Relaxed structures: P4/mbm Hf3Si2(111) on P63mc AlN(10-10)

1 cell of Hf3Si2(111) on 4 of AlN(10-10), with [10-1] along [2-42-3]; the film is strained by +1.1% and +0.6% in the plane and −0.2% along its normal. The learned potential PET-MAD placed the film on the substrate, for up to three pairs of terminations. DFT then relaxed up to 6 Å on each side of the interface, with the rest of the substrate held and the rest of the film rigid, and the same atoms of each slab alone.

The interface (56 Al, 24 Hf, 56 N and 16 Si atoms), relaxed in r2SCAN+rVV10:
152
Lattice="6.2031 4.9718 0 -6.2031 4.9718 0 0 0 43.2" pbc="T T F"
N -3.103 3.088 6.872
N -0.002 3.088 6.872
N 3.1 3.088 6.872
N -0.002 8.06 6.872
Al -3.104 4.838 7.068
Al -0.003 4.838 7.068
Al 3.099 4.838 7.068
Al -0.003 9.81 7.068
Al -1.552 2.504 7.638
Al 1.55 2.504 7.638
Al -1.552 7.476 7.638
Al 1.55 7.476 7.638
N -4.655 5.576 7.701
N -1.553 5.576 7.701
N 1.548 5.576 7.701
N 4.65 5.576 7.701
N -1.552 3.065 9.511
N 1.55 3.065 9.511
Al -4.654 4.949 9.547
Al -1.552 4.949 9.547
Al 1.55 4.949 9.547
Al 4.651 4.949 9.547
N -1.552 8.037 9.511
N 1.55 8.037 9.511
N -0.002 0.586 10.397
Al -3.103 2.49 10.393
Al -0.001 2.49 10.393
Al 3.1 2.489 10.393
N -3.103 5.558 10.397
N -0.002 5.558 10.397
N 3.1 5.558 10.397
Al -0.001 7.461 10.393
N -3.102 3.066 12.192
N 0 3.066 12.192
N 3.102 3.066 12.192
Al -3.102 4.963 12.192
Al 0 4.963 12.192
Al 3.102 4.963 12.192
N 0 8.038 12.192
Al 0 9.935 12.192
Al -1.551 2.478 13.087
Al 1.551 2.478 13.087
N -4.652 5.552 13.087
N -1.551 5.552 13.087
N 1.551 5.552 13.087
N 4.652 5.552 13.087
Al -1.551 7.449 13.087
Al 1.551 7.449 13.087
N -1.551 3.066 14.878
N 1.551 3.066 14.878
Al -4.652 4.963 14.878
Al -1.551 4.963 14.878
Al 1.551 4.963 14.878
Al 4.652 4.963 14.878
N -1.551 8.038 14.878
N 1.551 8.038 14.878
N 0 0.58 15.773
Al 0 2.478 15.773
N -3.102 5.552 15.773
N 0 5.552 15.773
N 3.102 5.552 15.773
Al -3.102 7.449 15.773
Al 0 7.449 15.773
Al 3.102 7.449 15.773
N -3.102 3.066 17.564
N 0 3.066 17.564
N 3.102 3.066 17.564
Al -3.102 4.963 17.564
Al 0 4.963 17.564
Al 3.102 4.963 17.564
N 0 8.038 17.564
Al 0 9.935 17.564
Al -1.551 2.478 18.459
Al 1.551 2.478 18.459
N -4.652 5.552 18.459
N -1.551 5.552 18.459
N 1.551 5.552 18.459
N 4.652 5.552 18.459
Al -1.551 7.449 18.459
Al 1.551 7.449 18.459
Al 1.552 4.954 20.249
N -1.557 8.046 20.246
N 1.53 8.049 20.227
N -1.534 3.06 20.252
N 1.554 3.062 20.263
Al -4.648 4.979 20.265
Al -1.561 4.962 20.25
Al 4.643 4.97 20.268
N -0.003 5.562 21.13
Al 3.08 7.423 21.062
Al -0.013 7.463 21.131
N -0.003 0.596 21.163
Al 0.022 2.492 21.18
N 3.077 5.53 21.179
N -3.089 5.558 21.169
Al -3.091 7.449 21.16
N -3.123 3.075 22.782
Al 0 5.086 22.924
N -0.019 8.039 22.924
Al -0.012 9.913 22.947
N 3.115 3.047 22.952
N 0.026 3.106 23.026
Al -3.056 4.947 22.984
Al 3.017 4.933 23.033
Al -1.641 2.37 23.617
N -4.652 5.435 23.834
N 4.626 5.498 23.804
Al 1.577 7.538 23.781
Al 1.708 2.322 23.95
N -1.511 5.592 23.919
N 1.478 5.61 23.949
Al -1.535 7.522 23.922
Hf -0.067 3.682 25.354
Si -2.756 3.154 25.707
Hf -4.74 5.036 25.996
Hf 4.603 5.691 25.96
Hf -1.782 5.698 26.173
Hf 1.513 6.313 26.237
Si -0.596 8.149 26.608
Hf 2.836 3.223 27.127
Si 0.339 2.019 27.561
Si 0.372 4.487 27.767
Hf -2.099 3.233 28.198
Si 1.364 8.225 28.301
Hf 5.476 4.947 29.016
Hf 2.369 5.705 29.141
Hf -3.831 5.76 29.052
Hf -0.725 6.555 29.054
Si 3.4 3.24 29.796
Hf 0.685 3.217 30.117
Si -1.777 1.992 30.558
Si -1.775 4.497 30.551
Hf 1.97 8.223 30.971
Si -0.76 8.218 31.223
Hf 0.245 0.762 31.979
Hf 3.354 4.953 32.003
Hf 0.248 5.73 31.98
Hf -2.849 6.51 32.004
Si 1.257 3.246 32.752
Hf -1.476 3.245 32.978
Si -3.951 4.5 33.45
Si 2.253 6.963 33.447
Hf -0.28 8.219 33.819
Si 3.164 3.245 34.339
Hf 1.075 1.483 34.906
Hf 1.078 5.01 34.907
Hf -1.932 5.742 34.996
Hf 4.274 5.722 34.995
Si -0.979 3.247 35.685
Hf -3.704 3.241 35.821
Si 0.108 7.06 36.333
Si 0.117 9.377 36.334

The strained slab of P4/mbm Hf3Si2(111) alone (24 Hf and 16 Si atoms), relaxed in r2SCAN+rVV10:
40
Lattice="6.2031 4.9718 0 -6.2031 4.9718 0 0 0 25.6" pbc="T T F"
Hf -0.21 3.264 7.339
Si -2.883 3.262 7.36
Hf -4.842 5.021 8.238
Hf -1.807 5.713 8.177
Hf 4.397 5.784 8.177
Hf 1.36 6.476 8.238
Si -0.758 8.235 8.668
Hf 2.693 3.263 9.192
Si 0.224 2.028 9.635
Si 0.224 4.497 9.636
Hf -2.236 3.263 10.075
Si 1.224 8.234 10.314
Hf 5.358 4.961 11.025
Hf -0.845 6.536 11.025
Hf 2.261 5.744 11.062
Hf -3.941 5.753 11.061
Si 3.266 3.262 11.802
Hf 0.565 3.262 12.1
Si -1.913 2.021 12.52
Si -1.911 4.503 12.519
Hf 1.831 8.238 12.951
Si -0.899 8.232 13.203
Hf 0.106 0.777 13.96
Hf 3.215 4.968 13.983
Hf 0.109 5.745 13.96
Hf -2.988 6.525 13.984
Si 1.118 3.261 14.733
Hf -1.615 3.26 14.959
Si -4.09 4.515 15.43
Si 2.114 6.978 15.427
Hf -0.419 8.234 15.8
Si 3.025 3.26 16.32
Hf 0.936 1.498 16.887
Hf 0.939 5.025 16.888
Hf 4.135 5.737 16.976
Hf -2.071 5.757 16.976
Si -1.118 3.261 17.665
Hf -3.843 3.255 17.801
Si -0.031 7.075 18.313
Si -0.021 9.391 18.314

The interface (56 Al, 24 Hf, 56 N and 16 Si atoms), relaxed in r2SCAN+rVV10:
152
Lattice="6.2031 4.9718 0 -6.2031 4.9718 0 0 0 43.2" pbc="T T F"
N -3.103 3.088 6.811
N -0.002 3.088 6.811
N 3.1 3.088 6.811
N -0.002 8.06 6.811
Al -3.104 4.838 7.007
Al -0.003 4.838 7.007
Al 3.099 4.838 7.007
Al -0.003 9.81 7.007
Al -1.552 2.504 7.577
Al 1.55 2.504 7.577
N -4.655 5.576 7.64
N -1.553 5.576 7.64
N 1.548 5.576 7.64
N 4.65 5.576 7.64
Al -1.552 7.476 7.577
Al 1.55 7.476 7.577
N -1.552 3.065 9.45
N 1.55 3.065 9.45
N -1.552 8.037 9.45
N 1.55 8.037 9.45
Al -4.654 4.949 9.486
Al -1.552 4.949 9.486
Al 1.55 4.949 9.486
Al 4.651 4.949 9.486
N -0.002 0.586 10.336
Al -3.103 2.49 10.333
Al -0.001 2.49 10.333
Al 3.1 2.489 10.333
N -3.103 5.558 10.336
N -0.002 5.558 10.336
N 3.1 5.558 10.336
Al -0.001 7.461 10.333
N -3.102 3.066 12.131
N 0 3.066 12.131
N 3.102 3.066 12.131
Al -3.102 4.963 12.131
Al 0 4.963 12.131
Al 3.102 4.963 12.131
N 0 8.038 12.131
Al 0 9.935 12.131
Al -1.551 2.478 13.026
Al 1.551 2.478 13.026
N -4.652 5.552 13.026
N -1.551 5.552 13.026
N 1.551 5.552 13.026
N 4.652 5.552 13.026
Al -1.551 7.449 13.026
Al 1.551 7.449 13.026
N -1.551 3.066 14.817
N 1.551 3.066 14.817
Al -4.652 4.963 14.817
Al -1.551 4.963 14.817
Al 1.551 4.963 14.817
Al 4.652 4.963 14.817
N -1.551 8.038 14.817
N 1.551 8.038 14.817
N 0 0.58 15.712
Al 0 2.478 15.712
N -3.102 5.552 15.712
N 0 5.552 15.712
N 3.102 5.552 15.712
Al -3.102 7.449 15.712
Al 0 7.449 15.712
Al 3.102 7.449 15.712
N -3.102 3.066 17.503
N 0 3.066 17.503
N 3.102 3.066 17.503
Al -3.102 4.963 17.503
Al 0 4.963 17.503
Al 3.102 4.963 17.503
N 0 8.038 17.503
Al 0 9.935 17.503
Al -1.551 2.478 18.398
Al 1.551 2.478 18.398
N -4.652 5.552 18.398
N -1.551 5.552 18.398
N 1.551 5.552 18.398
N 4.652 5.552 18.398
Al -1.551 7.449 18.398
Al 1.551 7.449 18.398
N -1.555 3.059 20.215
N 1.548 3.064 20.196
Al -4.672 4.962 20.191
Al -1.56 4.958 20.185
Al 1.579 4.96 20.172
Al 4.653 4.97 20.214
N -1.58 8.043 20.172
N 1.567 8.036 20.194
N 0.026 5.548 21.004
Al -0.022 7.445 21.01
N -0.001 0.571 21.128
Al 0.004 2.447 21.097
Al 3.09 2.481 21.098
N -3.13 5.554 21.066
N 3.105 5.553 21.134
Al 3.11 7.45 21.131
Al 0.068 4.885 22.747
N -0.058 8.079 22.747
N 0.025 3.011 22.897
N 3.1 3.07 22.914
Al -3.15 5.002 22.854
Al -0.008 0.013 22.98
N -3.132 3.09 22.998
Al 3.096 4.965 22.955
N -1.485 5.557 23.435
Al 1.407 7.352 23.579
N 1.491 5.518 23.765
Al -1.517 7.436 23.754
Al -1.483 2.458 23.935
Al 1.584 2.503 23.861
N 4.622 5.545 23.874
N -4.626 5.565 23.917
Si -1.299 4.954 25.113
Hf -3.511 3.639 25.546
Si 0.057 8.264 25.731
Hf 1.198 5.85 26.002
Hf 4.322 5.237 26.051
Hf 1.114 0.899 26.251
Si 2.139 3.427 26.729
Hf -1.947 6.801 26.653
Hf -0.597 3.368 27.206
Si 3.13 7.13 27.726
Si -3.073 4.681 27.912
Hf 0.651 8.396 28.282
Si 4.105 3.575 28.538
Hf -1.049 1.007 29.198
Hf 2.016 1.813 29.201
Hf 1.994 5.184 29.218
Hf -1.109 5.944 29.345
Si -0.063 3.464 29.931
Hf -2.78 3.421 30.271
Si -5.225 4.705 30.696
Si 0.969 7.22 30.696
Hf -1.514 8.454 31.143
Si 1.958 3.471 31.412
Hf -3.239 5.96 32.146
Hf -0.129 1.762 32.183
Hf -0.135 5.18 32.161
Hf 2.96 5.964 32.167
Si -2.224 3.475 32.912
Hf 1.238 8.451 33.159
Si 4.974 4.727 33.644
Si -1.223 7.183 33.596
Hf 2.466 3.492 34.031
Si -0.304 3.466 34.515
Hf 3.806 6.715 35.025
Hf -2.41 5.205 35.069
Hf 0.758 5.964 35.081
Hf 0.797 0.993 35.197
Si 1.752 8.377 35.876
Hf -0.996 8.408 35.979
Si 2.838 2.344 36.404

The strained slab of P4/mbm Hf3Si2(111) alone (24 Hf and 16 Si atoms), relaxed in r2SCAN+rVV10:
40
Lattice="6.2031 4.9718 0 -6.2031 4.9718 0 0 0 25.6" pbc="T T F"
Si -1.179 4.525 7.124
Hf -3.502 3.363 7.554
Si -0.031 8.442 7.628
Hf 0.934 5.873 8.414
Hf -2.04 6.665 8.447
Hf 0.976 0.894 8.456
Hf 4.144 5.119 8.511
Si 2.046 3.392 9
Hf -0.726 3.353 9.486
Si -3.178 4.636 9.904
Si 2.993 7.121 9.895
Hf 0.537 8.368 10.351
Si 4.008 3.388 10.614
Hf 1.933 1.685 11.319
Hf 1.926 5.086 11.329
Hf -1.159 5.875 11.349
Hf 5.04 5.877 11.324
Si -0.152 3.384 12.096
Hf -2.866 3.382 12.365
Si -5.325 4.615 12.798
Si 0.869 7.13 12.798
Hf -1.614 8.364 13.245
Si 1.858 3.381 13.513
Hf -3.339 5.87 14.248
Hf -0.229 1.672 14.285
Hf -0.235 5.09 14.263
Hf 2.859 5.874 14.269
Si -2.324 3.385 15.014
Hf 1.137 8.361 15.26
Si 4.874 4.637 15.745
Si -1.323 7.093 15.697
Hf 2.365 3.402 16.133
Si -0.404 3.376 16.616
Hf 3.706 6.626 17.127
Hf -2.51 5.115 17.171
Hf 0.658 5.874 17.182
Hf 0.697 0.903 17.298
Si 1.652 8.287 17.978
Hf -1.096 8.318 18.081
Si 2.737 2.255 18.506

The interface (56 Al, 24 Hf, 56 N and 16 Si atoms), relaxed in r2SCAN+rVV10:
152
Lattice="6.2031 4.9718 0 -6.2031 4.9718 0 0 0 43.2" pbc="T T F"
N -3.103 3.088 6.854
N -0.002 3.088 6.854
N 3.1 3.088 6.854
N -0.002 8.06 6.854
Al -3.104 4.838 7.05
Al -0.003 4.838 7.05
Al 3.099 4.838 7.05
Al -0.003 9.81 7.05
Al -1.552 2.504 7.62
Al 1.55 2.504 7.62
Al -1.552 7.476 7.62
Al 1.55 7.476 7.62
N -4.655 5.576 7.683
N -1.553 5.576 7.683
N 1.548 5.576 7.683
N 4.65 5.576 7.683
N -1.552 3.065 9.493
N 1.55 3.065 9.493
Al -4.654 4.949 9.529
Al -1.552 4.949 9.529
Al 1.55 4.949 9.529
Al 4.651 4.949 9.529
N -1.552 8.037 9.493
N 1.55 8.037 9.493
N -0.002 0.586 10.38
Al -3.103 2.49 10.376
Al -0.001 2.49 10.376
Al 3.1 2.489 10.376
N -3.103 5.558 10.38
N -0.002 5.558 10.38
N 3.1 5.558 10.38
Al -0.001 7.461 10.376
N -3.102 3.066 12.174
N 0 3.066 12.174
N 3.102 3.066 12.174
Al -3.102 4.963 12.174
Al 0 4.963 12.174
Al 3.102 4.963 12.174
N 0 8.038 12.174
Al 0 9.935 12.174
Al -1.551 2.478 13.07
Al 1.551 2.478 13.07
N -4.652 5.552 13.07
N -1.551 5.552 13.07
N 1.551 5.552 13.07
N 4.652 5.552 13.07
Al -1.551 7.449 13.07
Al 1.551 7.449 13.07
N -1.551 3.066 14.86
N 1.551 3.066 14.86
Al -4.652 4.963 14.86
Al -1.551 4.963 14.86
Al 1.551 4.963 14.86
Al 4.652 4.963 14.86
N -1.551 8.038 14.86
N 1.551 8.038 14.86
N 0 0.58 15.756
Al 0 2.478 15.756
N -3.102 5.552 15.756
N 0 5.552 15.756
N 3.102 5.552 15.756
Al -3.102 7.449 15.756
Al 0 7.449 15.756
Al 3.102 7.449 15.756
N -3.102 3.066 17.546
N 0 3.066 17.546
N 3.102 3.066 17.546
Al -3.102 4.963 17.546
Al 0 4.963 17.546
Al 3.102 4.963 17.546
N 0 8.038 17.546
Al 0 9.935 17.546
Al -1.551 2.478 18.442
Al 1.551 2.478 18.442
N -4.652 5.552 18.442
N -1.551 5.552 18.442
N 1.551 5.552 18.442
N 4.652 5.552 18.442
Al -1.551 7.449 18.442
Al 1.551 7.449 18.442
N -1.556 3.066 20.227
N 1.555 3.071 20.228
Al -4.662 4.963 20.235
Al -1.557 4.969 20.226
Al 1.56 4.967 20.24
N -1.551 8.045 20.229
N 1.547 8.035 20.242
Al 4.648 4.965 20.251
N 0 0.572 21.149
Al 0.002 2.462 21.1
Al 3.111 2.506 21.137
N -3.115 5.577 21.106
N -0.002 5.568 21.1
Al 3.103 7.421 21.118
Al -0.017 7.464 21.143
N 3.101 5.533 21.178
N -3.094 3.086 22.883
N 0.038 3.067 22.866
Al -3.106 4.948 22.864
Al 0.002 4.951 22.862
N 3.13 3.085 22.95
Al 6.125 4.995 22.989
N -0.067 8.078 22.95
Al 3.147 5.007 23.052
N -1.566 5.48 23.707
Al 1.585 2.427 23.76
Al -1.534 2.526 23.83
N -4.642 5.488 23.829
N 1.508 5.7 23.757
Al 1.541 7.613 23.758
N 4.671 5.667 23.887
Al -1.572 7.377 23.933
Si 0.93 5.868 25.454
Si 0.665 3.534 25.739
Si -4.544 4.938 25.662
Hf -1.634 4.999 25.785
Hf -0.516 1.46 26.645
Hf -0.293 8.019 26.707
Hf 2.737 2.396 26.777
Hf 2.737 7.389 26.764
Si 3.773 4.811 27.418
Hf 1.101 4.883 27.928
Si -1.419 3.608 28.201
Si -1.404 6.114 28.255
Hf -3.915 4.859 28.604
Si 5.763 4.837 28.908
Hf 0.606 2.344 29.679
Hf 3.688 3.152 29.68
Hf 3.687 6.554 29.664
Hf 0.626 7.351 29.67
Si 1.615 4.849 30.477
Hf -1.087 4.849 30.676
Si -3.579 3.625 31.126
Si -3.57 6.082 31.126
Hf 0.138 9.828 31.557
Si 3.613 4.852 31.862
Hf -1.594 2.367 32.601
Hf 1.519 3.144 32.604
Hf 1.518 6.558 32.603
Hf -1.587 7.338 32.599
Si -0.559 4.852 33.353
Hf -3.302 4.853 33.575
Si 0.427 1.122 34.023
Si 0.429 8.582 34.021
Hf 4.149 4.853 34.497
Si 1.395 4.851 34.999
Hf 2.417 2.319 35.514
Hf -0.726 3.08 35.457
Hf -0.72 6.625 35.458
Hf 2.417 7.381 35.511
Si -2.723 4.851 36.296
Hf -5.453 4.85 36.355

The strained slab of P4/mbm Hf3Si2(111) alone (24 Hf and 16 Si atoms), relaxed in r2SCAN+rVV10:
40
Lattice="6.2031 4.9718 0 -6.2031 4.9718 0 0 0 25.6" pbc="T T F"
Si 0.532 3.713 7.288
Si 0.531 6.019 7.288
Hf -1.847 4.866 7.839
Si -4.558 4.866 7.904
Hf -0.383 1.65 8.717
Hf 2.587 2.392 8.695
Hf 2.587 7.34 8.696
Hf -0.383 8.082 8.718
Si 3.731 4.867 9.291
Hf 0.985 4.866 9.806
Si -1.52 3.615 10.188
Si -1.52 6.116 10.188
Hf -4.017 4.866 10.643
Si 5.666 4.867 10.884
Hf 0.508 2.378 11.639
Hf 3.584 3.165 11.631
Hf 3.583 6.569 11.633
Hf 0.506 7.355 11.641
Si 1.516 4.866 12.404
Hf -1.189 4.863 12.642
Si -3.681 3.639 13.092
Si -3.672 6.096 13.092
Hf 0.036 9.841 13.523
Si 3.511 4.866 13.828
Hf -1.696 2.381 14.567
Hf 1.417 3.158 14.57
Hf 1.416 6.572 14.569
Hf -1.689 7.352 14.565
Si -0.661 4.866 15.319
Hf -3.404 4.867 15.541
Si 0.325 1.136 15.989
Si 0.327 8.596 15.987
Hf 4.047 4.867 16.463
Si 1.293 4.865 16.965
Hf -0.828 3.094 17.423
Hf -0.822 6.639 17.424
Hf 2.315 2.333 17.48
Hf 2.315 7.395 17.477
Hf -5.555 4.864 18.321
Si -2.825 4.865 18.261
